Relaxed structures: MnIr3Al2

In MnIr3Al2, a fraction x of the Mn atoms was replaced by Fe. Every composition used one cell of 12 atoms with 2 of these sites, and the atoms and the lattice relaxed.

MnIr3Al2 (started in P-3m1), spin-polarized, relaxed in HSE06:
{"group": "C2/m", "cell": {"a": 7.362, "b": 4.249, "c": 5.225, "beta": 90.02}, "sites": [["Al", "4i", 0.1667, 0.5, 0.3266], ["Ir", "2c", 0, 0, 0.5], ["Ir", "4i", 0.1667, 0.5, 0.824], ["Mn", "2a", 0, 0, 0]]}

MnIr3Al2 (started in P-3m1), spin-polarized, relaxed in HISS:
{"group": "C2/m", "cell": {"a": 7.342, "b": 4.238, "c": 5.213, "beta": 90.01}, "sites": [["Al", "4i", 0.1667, 0.5, 0.327], ["Ir", "2c", 0, 0, 0.5], ["Ir", "4i", 0.1666, 0.5, 0.8236], ["Mn", "2a", 0, 0, 0]]}

MnFeIr6Al4 (C2/m), spin-polarized, relaxed in r2SCAN:
{"group": "C2/m", "cell": {"a": 12.755, "b": 4.244, "c": 7.351, "beta": 125.18}, "sites": [["Al", "4i", 0.1643, 0, 0.8295], ["Al", "4i", 0.1655, 0.5, 0.3337], ["Fe", "2a", 0, 0, 0], ["Ir", "4i", 0.0844, 0.5, 0.9209], ["Ir", "4i", 0.0853, 0, 0.4156], ["Ir", "4i", 0.2481, 0, 0.2467], ["Mn", "2d", 0, 0.5, 0.5]]}

MnFeIr6Al4 (C2/m), spin-polarized, relaxed in PBEsol:
{"group": "C2/m", "cell": {"a": 12.704, "b": 4.227, "c": 7.321, "beta": 125.17}, "sites": [["Al", "4i", 0.1639, 0, 0.8294], ["Al", "4i", 0.165, 0.5, 0.3328], ["Fe", "2a", 0, 0, 0], ["Ir", "4i", 0.0841, 0.5, 0.9198], ["Ir", "4i", 0.0849, 0, 0.416], ["Ir", "4i", 0.2487, 0, 0.2476], ["Mn", "2d", 0, 0.5, 0.5]]}

MnFeIr6Al4 (C2/m), spin-polarized, relaxed in HSE06:
{"group": "C2/m", "cell": {"a": 12.743, "b": 4.239, "c": 7.342, "beta": 125.18}, "sites": [["Al", "4i", 0.1641, 0, 0.829], ["Al", "4i", 0.1652, 0.5, 0.3335], ["Fe", "2a", 0, 0, 0], ["Ir", "4i", 0.0851, 0.5, 0.9222], ["Ir", "4i", 0.0863, 0, 0.4159], ["Ir", "4i", 0.2478, 0, 0.2463], ["Mn", "2d", 0, 0.5, 0.5]]}

MnFeIr6Al4 (C2/m), spin-polarized, relaxed in HISS:
{"group": "C2/m", "cell": {"a": 12.703, "b": 4.225, "c": 7.319, "beta": 125.18}, "sites": [["Al", "4i", 0.1642, 0, 0.4992], ["Al", "4i", 0.1653, 0.5, 0.9971], ["Fe", "2a", 0, 0, 0], ["Ir", "4i", 0.0852, 0.5, 0.2479], ["Ir", "4i", 0.0864, 0, 0.757], ["Ir", "4i", 0.2476, 0, 0.2491], ["Mn", "2d", 0, 0.5, 0.5]]}

FeIr3Al2 (P-3m1), spin-polarized, relaxed in r2SCAN:
{"group": "P-3m1", "cell": {"a": 4.245, "c": 5.181}, "sites": [["Al", "2d", "1/3", "2/3", 0.3311], ["Fe", "1a", 0, 0, 0], ["Ir", "1b", 0, 0, 0.5], ["Ir", "2d", "1/3", "2/3", 0.8322]]}

FeIr3Al2 (started in P-3m1), spin-polarized, relaxed in PBEsol:
{"group": "C2/m", "cell": {"a": 7.317, "b": 4.223, "c": 5.168, "beta": 90.01}, "sites": [["Al", "4i", 0.1667, 0.5, 0.329], ["Fe", "2a", 0, 0, 0], ["Ir", "2c", 0, 0, 0.5], ["Ir", "4i", 0.1666, 0.5, 0.8315]]}

FeIr3Al2 (started in P-3m1), spin-polarized, relaxed in HISS:
{"group": "C2/m", "cell": {"a": 7.326, "b": 4.23, "c": 5.145, "beta": 90.01}, "sites": [["Al", "4i", 0.1667, 0.5, 0.6694], ["Fe", "2a", 0, 0, 0], ["Ir", "2c", 0, 0, 0.5], ["Ir", "4i", 0.1667, 0.5, 0.1691]]}
